Relaxed structures: P42/mnm MgF2(110) on R-3m CuInO2(01-12)

2 cells of MgF2(110) on 2 of CuInO2(01-12), with [001] along [01-1-1]; the film is strained by +1.7% and +0.6% in the plane and −0.2% along its normal. The learned potential PET-MAD placed the film on the substrate, for up to three pairs of terminations. DFT then relaxed up to 6 Å on each side of the interface, with the rest of the substrate held and the rest of the film rigid, and the same atoms of each slab alone.

The interface (18 Cu, 48 F, 18 In, 24 Mg and 36 O atoms), relaxed in r2SCAN+rVV10:
144
Lattice="0 6.0915 0 -6.5986 0 0 0 0 56" pbc="T T F"
O -3.299 0.641 6.554
O 0 0.641 6.554
In -4.949 1.771 7.155
In -1.65 1.771 7.155
Cu -3.299 5.005 7.15
Cu 0 5.005 7.15
O -6.598 3.211 7.577
O -3.299 3.211 7.577
O -4.949 1.597 9.303
O -1.65 1.597 9.303
In -3.3 2.924 9.766
In 0 2.924 9.766
Cu -4.947 5.954 9.866
Cu -1.647 5.954 9.866
O -4.949 4.205 10.36
O -1.65 4.205 10.36
O -3.299 2.47 11.913
O 0 2.47 11.913
Cu -3.299 0.731 12.486
Cu 0 0.731 12.486
In -4.949 3.776 12.486
In -1.65 3.776 12.486
O -3.299 5.083 13.058
O 0 5.083 13.058
O -4.949 3.364 14.627
O -1.65 3.364 14.627
Cu -4.949 1.624 15.2
Cu -1.65 1.624 15.2
In -3.299 4.67 15.2
In 0 4.67 15.2
O -4.949 5.976 15.772
O -1.65 5.976 15.772
O -3.299 4.257 17.341
O 0 4.257 17.341
Cu -3.299 2.518 17.914
Cu 0 2.518 17.914
In -4.949 5.563 17.914
In -1.65 5.563 17.914
O -3.299 0.778 18.486
O 0 0.778 18.486
O -4.949 5.151 20.055
O -1.65 5.151 20.055
In -3.299 0.365 20.628
In 0 0.365 20.628
Cu -4.949 3.411 20.628
Cu -1.65 3.411 20.628
O -4.949 1.672 21.2
O -1.65 1.672 21.2
O -3.299 6.044 22.769
O 0 6.044 22.769
In -4.949 1.259 23.342
In -1.65 1.259 23.342
Cu -3.299 4.304 23.342
Cu 0 4.304 23.342
O -3.299 2.565 23.914
O 0 2.565 23.914
O -4.962 0.847 25.477
O -1.633 0.84 25.48
In -0.008 2.189 26.042
Cu -4.923 5.189 25.984
Cu -1.679 5.186 26.011
In -3.291 2.077 26.069
O -4.88 3.441 26.511
O -1.723 3.452 26.583
O -0.005 1.903 28.191
O -3.293 1.752 28.333
Cu -6.505 0.116 28.438
In -4.947 3.203 28.635
In -1.647 3.262 28.742
O -6.537 4.486 28.857
Cu -3.392 6.061 28.912
O -3.398 4.285 29.611
F -0.743 0.657 30.74
F -1.024 3.528 30.85
F -5.154 2.231 31.551
Mg -3.763 3.773 31.754
F -5.178 5.214 31.754
Mg -0.603 5.183 31.85
Mg -3.962 0.66 32
F -2.681 2.11 32.009
Mg -0.62 2.082 32.014
F -2.605 5.322 32.099
F -0.495 3.669 33.226
F -0.447 0.589 33.251
F -3.959 3.682 33.831
F -4.046 0.654 33.918
F -1.921 2.147 35.126
Mg -0.598 0.623 35.196
F -5.919 2.164 35.221
Mg -3.927 2.177 35.173
Mg -0.613 3.681 35.179
F -5.912 5.188 35.239
Mg -3.928 5.194 35.164
F -1.926 5.204 35.15
F -3.912 0.635 36.457
F -3.912 3.681 36.457
F -0.608 0.635 37.146
F -0.608 3.681 37.146
Mg -3.909 0.636 38.42
F -5.21 2.163 38.419
F -2.608 2.154 38.422
Mg -0.61 2.158 38.421
Mg -3.909 3.682 38.42
F -5.21 5.209 38.419
F -2.608 5.199 38.422
Mg -0.61 5.204 38.421
F -0.612 0.635 39.695
F -0.612 3.681 39.695
F -3.907 0.635 40.384
F -3.907 3.681 40.384
Mg -0.61 0.636 41.658
F -5.907 2.154 41.659
Mg -3.91 2.158 41.658
F -1.911 2.163 41.656
Mg -0.61 3.682 41.658
F -5.907 5.199 41.659
Mg -3.91 5.204 41.658
F -1.911 5.209 41.656
F -3.912 0.635 42.932
F -3.912 3.681 42.932
F -0.608 0.635 43.621
F -0.608 3.681 43.621
Mg -3.906 0.636 44.943
F -5.214 2.159 44.911
F -2.597 2.159 44.911
Mg -0.607 2.158 44.867
Mg -3.906 3.682 44.943
F -5.214 5.205 44.911
F -2.597 5.204 44.911
Mg -0.607 5.204 44.867
F -0.613 0.635 46.158
F -0.613 3.68 46.158
F -3.906 0.636 46.912
F -3.906 3.681 46.912
Mg -0.609 0.636 48.068
Mg -0.609 3.682 48.068
F -5.965 2.159 48.274
Mg -3.907 2.159 48.311
F -1.848 2.158 48.269
F -5.965 5.204 48.274
Mg -3.907 5.205 48.311
F -1.848 5.204 48.269
F -3.908 0.636 49.454
F -3.908 3.682 49.454

The strained slab of P42/mnm MgF2(110) alone (48 F and 24 Mg atoms), relaxed in r2SCAN+rVV10:
72
Lattice="0 6.0915 0 -6.5986 0 0 0 0 32" pbc="T T F"
F -0.611 0.621 6.589
F -0.609 3.667 6.588
Mg -0.61 2.144 7.716
Mg -0.61 5.189 7.716
F -5.149 2.143 7.776
F -2.67 2.144 7.775
F -5.149 5.19 7.775
F -2.67 5.189 7.774
Mg -3.909 0.621 7.966
Mg -3.91 3.667 7.967
F -0.611 0.621 9.131
F -0.611 3.667 9.131
F -3.907 0.621 9.881
F -3.908 3.667 9.881
Mg -0.609 0.622 11.097
F -5.9 2.144 11.133
F -1.917 2.144 11.136
Mg -0.609 3.667 11.097
F -5.9 5.19 11.133
F -1.917 5.19 11.136
Mg -3.909 2.144 11.171
Mg -3.909 5.19 11.171
F -3.91 0.621 12.419
F -3.91 3.667 12.419
F -0.606 0.622 13.108
F -0.606 3.667 13.108
Mg -3.907 0.622 14.382
F -5.209 2.149 14.38
F -2.607 2.14 14.384
Mg -0.609 2.144 14.383
Mg -3.907 3.668 14.382
F -5.209 5.195 14.38
F -2.607 5.186 14.384
Mg -0.609 5.19 14.383
F -0.611 0.621 15.657
F -0.611 3.667 15.657
F -3.906 0.622 16.346
F -3.906 3.667 16.346
Mg -0.608 0.622 17.62
F -5.906 2.14 17.621
Mg -3.908 2.144 17.62
F -1.909 2.149 17.618
Mg -0.608 3.668 17.62
F -5.906 5.186 17.621
Mg -3.908 5.19 17.62
F -1.909 5.195 17.618
F -3.91 0.621 18.894
F -3.91 3.667 18.894
F -0.606 0.622 19.583
F -0.606 3.667 19.583
Mg -0.605 2.145 20.829
Mg -0.605 5.19 20.829
Mg -3.905 0.623 20.904
F -5.212 2.145 20.873
F -2.595 2.145 20.873
Mg -3.905 3.668 20.904
F -5.212 5.191 20.873
F -2.595 5.191 20.873
F -0.612 0.621 22.12
F -0.612 3.667 22.12
F -3.905 0.622 22.874
F -3.905 3.668 22.874
Mg -0.607 0.623 24.03
Mg -0.607 3.668 24.03
F -5.964 2.145 24.236
F -1.847 2.144 24.231
F -5.964 5.191 24.236
F -1.847 5.19 24.231
Mg -3.906 2.146 24.273
Mg -3.906 5.191 24.273
F -3.906 0.622 25.416
F -3.906 3.668 25.416
